Relaxed structures: P-6m2 TaN(10-10) on Fd-3m ZnFe2O4(100)

4 cells of TaN(10-10) on 1 of ZnFe2O4(100), with [1-210] along [011]; the film is strained by +3.3% and +1.4% in the plane and −0.7% along its normal. The learned potential PET-MAD placed the film on the substrate, for up to three pairs of terminations. DFT then relaxed up to 6 Å on each side of the interface, with the rest of the substrate held and the rest of the film rigid, and the same atoms of each slab alone.

The interface (22 Fe, 20 N, 44 O, 20 Ta and 11 Zn atoms), relaxed in r2SCAN+rVV10:
117
Lattice="5.9471 0 0 0.0505 5.9469 0 0 0 50.4" pbc="T T F"
O 5.778 0.849 7.478
O 3 5.7 7.492
Fe 1.456 0.475 7.847
Zn 4.453 0.049 8.535
O 1.553 1.63 9.571
O 1.465 4.218 9.631
O 4.504 4.283 9.738
O 4.436 1.71 9.804
Fe 0.049 2.93 9.775
Fe 2.948 3.03 9.809
Zn 1.542 5.878 10.741
O 3.144 3.003 11.733
O 5.821 2.955 11.717
O 3.123 0.002 11.843
Fe 4.457 1.495 11.772
Fe 4.516 4.465 11.756
O 5.849 5.944 11.84
Zn 1.504 2.974 12.816
O 4.468 1.364 13.737
O 4.503 4.583 13.737
Fe 0 0 13.821
Fe 2.974 0 13.821
O 1.495 1.364 13.904
O 1.529 4.583 13.904
Zn 4.486 2.973 14.867
O 0.123 0.004 15.83
O 2.901 5.943 15.83
Fe 1.499 1.487 15.914
Fe 1.525 4.46 15.914
O 0.148 2.977 15.998
O 2.876 2.97 15.998
Zn 4.46 0 16.961
O 1.504 1.609 17.924
O 1.52 4.338 17.924
Fe 0.025 2.973 18.008
Fe 2.999 2.973 18.008
O 4.478 1.609 18.092
O 4.494 4.338 18.092
Zn 1.487 0 19.055
O 3.122 2.977 20.018
O 5.85 2.97 20.018
Fe 4.473 1.487 20.102
Fe 4.498 4.46 20.102
O 3.096 0.004 20.186
O 5.875 5.943 20.186
Zn 1.512 2.973 21.148
O 4.468 1.364 22.111
O 4.503 4.583 22.111
Fe 0 0 22.195
Fe 2.974 0 22.195
O 1.495 1.364 22.279
O 1.529 4.583 22.279
Zn 4.486 2.973 23.242
O 0.123 0.004 24.205
O 2.901 5.943 24.205
Fe 1.499 1.487 24.289
Fe 1.525 4.46 24.289
O 0.148 2.977 24.373
O 2.876 2.97 24.373
Zn 4.463 0.006 25.29
O 1.498 1.605 26.328
O 1.488 4.337 26.316
O 4.493 1.612 26.415
Fe 0.035 2.956 26.409
Fe 2.99 2.977 26.37
O 4.5 4.351 26.431
Zn 1.539 5.935 27.42
Fe 4.332 1.475 28.364
O 3.122 3.036 28.409
Fe 4.418 4.537 28.357
O 3.144 0.017 28.476
O 5.756 2.965 28.461
O 5.855 5.913 28.645
Zn 1.479 2.982 29.495
Fe 0.653 0.002 30.355
O 1.682 1.485 30.671
O 1.72 4.457 30.685
N 0.145 5.945 32.231
N 0.137 2.97 32.345
N 3.281 5.944 32.331
N 3.245 2.967 32.351
Ta 1.705 1.508 32.732
Ta 1.729 4.433 32.739
Ta 4.631 1.5 32.902
Ta 4.655 4.438 32.9
N 1.7 2.968 34.607
N 1.713 5.94 34.592
N 4.708 5.941 34.642
N 4.669 2.966 34.66
Ta 0.212 1.479 35.431
Ta 3.165 1.481 35.435
Ta 0.237 4.455 35.431
Ta 3.189 4.455 35.435
N 0.213 2.967 37.118
N 3.187 2.967 37.118
N 0.238 5.941 37.118
N 3.212 5.941 37.118
Ta 1.684 1.481 37.957
Ta 4.657 1.481 37.957
Ta 1.709 4.454 37.957
Ta 4.682 4.454 37.957
N 1.697 2.965 39.628
N 4.671 2.965 39.628
N 1.722 5.939 39.628
N 4.696 5.939 39.628
Ta 0.197 1.48 40.474
Ta 3.171 1.48 40.474
Ta 0.223 4.453 40.474
Ta 3.196 4.453 40.474
N 0.21 2.967 42.161
N 3.184 2.967 42.161
N 0.236 5.94 42.161
N 3.209 5.94 42.161
Ta 1.685 1.481 42.931
Ta 4.659 1.481 42.931
Ta 1.71 4.454 42.931
Ta 4.684 4.454 42.931

The slab of Fd-3m ZnFe2O4(100) alone (22 Fe, 44 O and 11 Zn atoms), relaxed in r2SCAN+rVV10:
77
Lattice="5.9471 0 0 0.0505 5.9469 0 0 0 38.4" pbc="T T F"
O 5.778 0.849 7.624
O 3 5.7 7.638
Fe 1.456 0.475 7.993
Zn 4.453 0.049 8.681
O 1.553 1.63 9.718
O 1.465 4.218 9.777
Fe 0.049 2.93 9.921
O 4.504 4.283 9.885
O 4.436 1.71 9.95
Fe 2.948 3.03 9.956
Zn 1.542 5.878 10.887
Fe 4.457 1.495 11.919
O 3.144 3.003 11.88
O 5.821 2.955 11.863
Fe 4.516 4.465 11.903
O 3.123 0.002 11.99
O 5.849 5.944 11.987
Zn 1.504 2.974 12.962
O 4.468 1.364 13.883
O 4.503 4.583 13.883
Fe 0 0 13.967
Fe 2.974 0 13.967
O 1.495 1.364 14.051
O 1.529 4.583 14.051
Zn 4.486 2.973 15.014
O 0.123 0.004 15.977
O 2.901 5.943 15.977
Fe 1.499 1.487 16.061
O 0.148 2.977 16.145
O 2.876 2.97 16.145
Fe 1.525 4.46 16.061
Zn 4.46 0 17.108
O 1.504 1.609 18.071
O 1.52 4.338 18.071
O 4.478 1.609 18.238
Fe 0.025 2.973 18.154
Fe 2.999 2.973 18.154
O 4.494 4.338 18.238
Zn 1.487 0 19.201
Fe 4.473 1.487 20.248
O 3.122 2.977 20.164
O 5.85 2.97 20.164
Fe 4.498 4.46 20.248
O 3.096 0.004 20.332
O 5.875 5.943 20.332
Zn 1.512 2.973 21.295
Fe 0 0 22.342
Fe 2.974 0 22.342
O 4.468 1.364 22.258
O 4.503 4.583 22.258
O 1.495 1.364 22.426
O 1.529 4.583 22.426
Zn 4.486 2.973 23.389
O 0.123 0.004 24.352
Fe 1.499 1.487 24.436
Fe 1.525 4.46 24.436
O 2.901 5.943 24.352
O 0.148 2.977 24.519
O 2.876 2.97 24.519
Zn 4.46 0.006 25.441
O 1.5 4.319 26.447
O 1.502 1.626 26.457
O 4.478 1.592 26.603
Fe 3.001 2.967 26.579
Fe 5.963 2.972 26.561
O 4.482 4.366 26.61
Zn 1.512 5.939 27.438
Fe 4.458 1.485 28.576
O 3.144 3.022 28.617
O 5.786 2.984 28.583
Fe 4.485 4.553 28.559
O 3.049 0.011 28.774
O 5.892 5.927 28.761
Zn 1.494 3.016 29.811
Fe 1.477 0.064 30.079
O 1.333 1.536 30.938
O 1.516 4.521 30.912

The strained slab of P-6m2 TaN(10-10) alone (20 N and 20 Ta atoms), relaxed in r2SCAN+rVV10:
40
Lattice="5.9471 0 0 0.0505 5.9469 0 0 0 24" pbc="T T F"
N 0.185 2.967 6.687
N 3.159 2.967 6.687
N 0.21 5.94 6.687
N 3.184 5.94 6.687
Ta 1.661 1.482 7.265
Ta 4.634 1.482 7.265
Ta 1.686 4.455 7.265
Ta 4.659 4.455 7.265
N 1.672 2.967 9.02
N 4.645 2.967 9.02
N 1.697 5.94 9.02
N 4.671 5.94 9.02
Ta 0.173 1.48 9.845
Ta 3.146 1.48 9.845
Ta 0.198 4.454 9.845
Ta 3.172 4.454 9.845
N 0.187 2.967 11.526
N 3.16 2.967 11.526
N 0.212 5.94 11.526
N 3.185 5.94 11.526
Ta 1.657 1.48 12.365
Ta 4.631 1.48 12.365
Ta 1.682 4.454 12.365
Ta 4.656 4.454 12.365
N 1.671 2.965 14.036
N 4.644 2.965 14.036
N 1.696 5.938 14.036
N 4.67 5.938 14.036
Ta 0.171 1.479 14.882
Ta 3.145 1.479 14.882
Ta 0.196 4.453 14.882
Ta 3.17 4.453 14.882
N 0.184 2.966 16.569
N 3.158 2.966 16.569
N 0.209 5.94 16.569
N 3.183 5.94 16.569
Ta 1.659 1.48 17.338
Ta 4.632 1.48 17.338
Ta 1.684 4.454 17.338
Ta 4.657 4.454 17.338

The interface (22 Fe, 20 N, 44 O, 20 Ta and 11 Zn atoms), relaxed in r2SCAN+rVV10:
117
Lattice="5.9471 0 0 0.0505 5.9469 0 0 0 50.4" pbc="T T F"
O 2.833 0.413 7.31
O 0.044 2.355 7.692
Fe 1.44 1.313 7.78
Zn 3.919 0.043 8.775
Fe 5.912 2.979 9.49
O 1.471 4.22 9.619
O 1.556 1.571 9.708
O 4.395 4.32 9.683
O 4.347 1.673 9.809
Fe 2.866 3.001 9.908
Zn 1.523 5.821 10.744
O 5.792 2.979 11.602
Fe 4.482 1.505 11.76
O 3.14 3.012 11.779
Fe 4.521 4.459 11.755
O 3.18 5.935 11.838
O 5.84 5.939 11.833
Zn 1.432 2.974 12.774
O 4.468 1.364 13.723
O 4.503 4.583 13.723
Fe 0 0 13.807
Fe 2.974 0 13.807
O 1.495 1.364 13.891
O 1.529 4.583 13.891
Zn 4.486 2.973 14.854
O 0.123 0.004 15.817
O 2.901 5.943 15.817
Fe 1.499 1.487 15.901
Fe 1.525 4.46 15.901
O 0.148 2.977 15.985
O 2.876 2.97 15.985
Zn 4.46 0 16.948
O 1.504 1.609 17.911
O 1.52 4.338 17.911
Fe 0.025 2.973 17.994
Fe 2.999 2.973 17.994
O 4.478 1.609 18.078
O 4.494 4.338 18.078
Zn 1.487 0 19.041
O 3.122 2.977 20.004
O 5.85 2.97 20.004
Fe 4.473 1.487 20.088
Fe 4.498 4.46 20.088
O 3.096 0.004 20.172
O 5.875 5.943 20.172
Zn 1.512 2.973 21.135
O 4.468 1.364 22.098
O 4.503 4.583 22.098
Fe 0 0 22.182
Fe 2.974 0 22.182
O 1.495 1.364 22.266
O 1.529 4.583 22.266
Zn 4.486 2.973 23.229
O 0.123 0.004 24.192
O 2.901 5.943 24.192
Fe 1.499 1.487 24.275
Fe 1.525 4.46 24.275
O 0.148 2.977 24.359
O 2.876 2.97 24.359
Zn 4.46 0.055 25.292
O 1.517 1.613 26.312
O 1.508 4.336 26.316
Fe 0.034 2.944 26.373
Fe 3.011 2.972 26.351
O 4.488 4.364 26.397
O 4.491 1.623 26.49
Zn 1.527 0.013 27.413
Fe 4.461 4.572 28.299
O 5.787 3.031 28.398
O 3.171 0.014 28.468
Fe 4.346 1.504 28.53
O 3.121 3.065 28.467
O 5.964 5.877 28.652
Zn 1.46 3.447 29.302
Fe 0.108 0.031 30.505
O 4.74 1.375 30.457
O 1.377 4.683 30.719
Ta 4.448 1.672 32.343
N 0.035 0.115 32.371
N 3.002 0.149 32.413
N 0.028 3.063 32.428
N 3.026 3.091 32.359
Ta 1.563 4.56 32.859
Ta 1.568 1.611 33.019
Ta 4.509 4.575 33.08
N 1.494 0.17 34.712
N 1.534 3.066 34.709
N 4.481 0.025 34.798
N 4.497 3.197 34.802
Ta 3.009 1.612 35.535
Ta 5.951 1.611 35.538
Ta 0.045 4.585 35.56
Ta 3.037 4.587 35.561
N 0.016 0.126 37.232
N 2.99 0.126 37.232
N 0.042 3.1 37.232
N 3.015 3.1 37.232
Ta 1.512 1.613 38.071
Ta 4.486 1.613 38.071
Ta 1.537 4.587 38.071
Ta 4.511 4.587 38.071
N 1.5 0.124 39.742
N 4.474 0.124 39.742
N 1.526 3.098 39.742
N 4.499 3.098 39.742
Ta 0.026 1.612 40.588
Ta 2.999 1.612 40.588
Ta 0.051 4.586 40.588
Ta 3.025 4.586 40.588
N 0.014 0.126 42.275
N 2.987 0.126 42.275
N 0.039 3.099 42.275
N 3.012 3.099 42.275
Ta 1.513 1.613 43.045
Ta 4.487 1.613 43.045
Ta 1.539 4.587 43.045
Ta 4.512 4.587 43.045

The slab of Fd-3m ZnFe2O4(100) alone (22 Fe, 44 O and 11 Zn atoms), relaxed in r2SCAN+rVV10:
77
Lattice="5.9471 0 0 0.0505 5.9469 0 0 0 38.4" pbc="T T F"
O 2.833 0.413 7.468
O 0.044 2.355 7.849
Fe 1.44 1.313 7.938
Zn 3.919 0.043 8.933
Fe 5.912 2.979 9.648
O 1.471 4.22 9.776
O 4.395 4.32 9.84
O 1.556 1.571 9.866
O 4.347 1.673 9.967
Fe 2.866 3.001 10.065
Zn 1.523 5.821 10.902
O 5.792 2.979 11.759
Fe 4.482 1.505 11.917
O 3.14 3.012 11.937
Fe 4.521 4.459 11.913
O 3.18 5.935 11.995
O 5.84 5.939 11.99
Zn 1.432 2.974 12.932
O 4.468 1.364 13.881
O 4.503 4.583 13.881
Fe 0 0 13.965
Fe 2.974 0 13.965
O 1.495 1.364 14.049
O 1.529 4.583 14.049
Zn 4.486 2.973 15.011
O 0.123 0.004 15.975
O 2.901 5.943 15.975
Fe 1.499 1.487 16.058
O 0.148 2.977 16.142
O 2.876 2.97 16.142
Fe 1.525 4.46 16.058
Zn 4.46 0 17.105
O 1.504 1.609 18.068
O 1.52 4.338 18.068
O 4.478 1.609 18.236
Fe 0.025 2.973 18.152
Fe 2.999 2.973 18.152
O 4.494 4.338 18.236
Zn 1.487 0 19.199
Fe 4.473 1.487 20.246
O 3.122 2.977 20.162
O 5.85 2.97 20.162
Fe 4.498 4.46 20.246
O 3.096 0.004 20.33
O 5.875 5.943 20.33
Zn 1.512 2.973 21.293
Fe 0 0 22.339
Fe 2.974 0 22.339
O 4.468 1.364 22.256
O 4.503 4.583 22.256
O 1.495 1.364 22.423
O 1.529 4.583 22.423
Zn 4.486 2.973 23.386
O 0.123 0.004 24.349
O 2.901 5.943 24.349
Fe 1.499 1.487 24.433
Fe 1.525 4.46 24.433
O 0.148 2.977 24.517
O 2.876 2.97 24.517
Zn 4.462 0.079 25.463
O 1.52 1.613 26.447
Fe 3.026 2.939 26.529
Fe 5.968 2.929 26.545
O 1.531 4.319 26.451
O 4.47 4.374 26.525
O 4.474 1.646 26.641
Zn 1.595 0.002 27.533
Fe 4.476 4.628 28.413
O 5.792 3.069 28.517
O 3.123 3.084 28.616
O 3.177 0.06 28.689
O 5.949 5.906 28.66
Fe 4.415 1.559 28.924
Zn 1.477 3.496 29.492
Fe 0.344 0.132 30.544
O 5.005 1.388 30.687
O 1.136 4.553 30.96
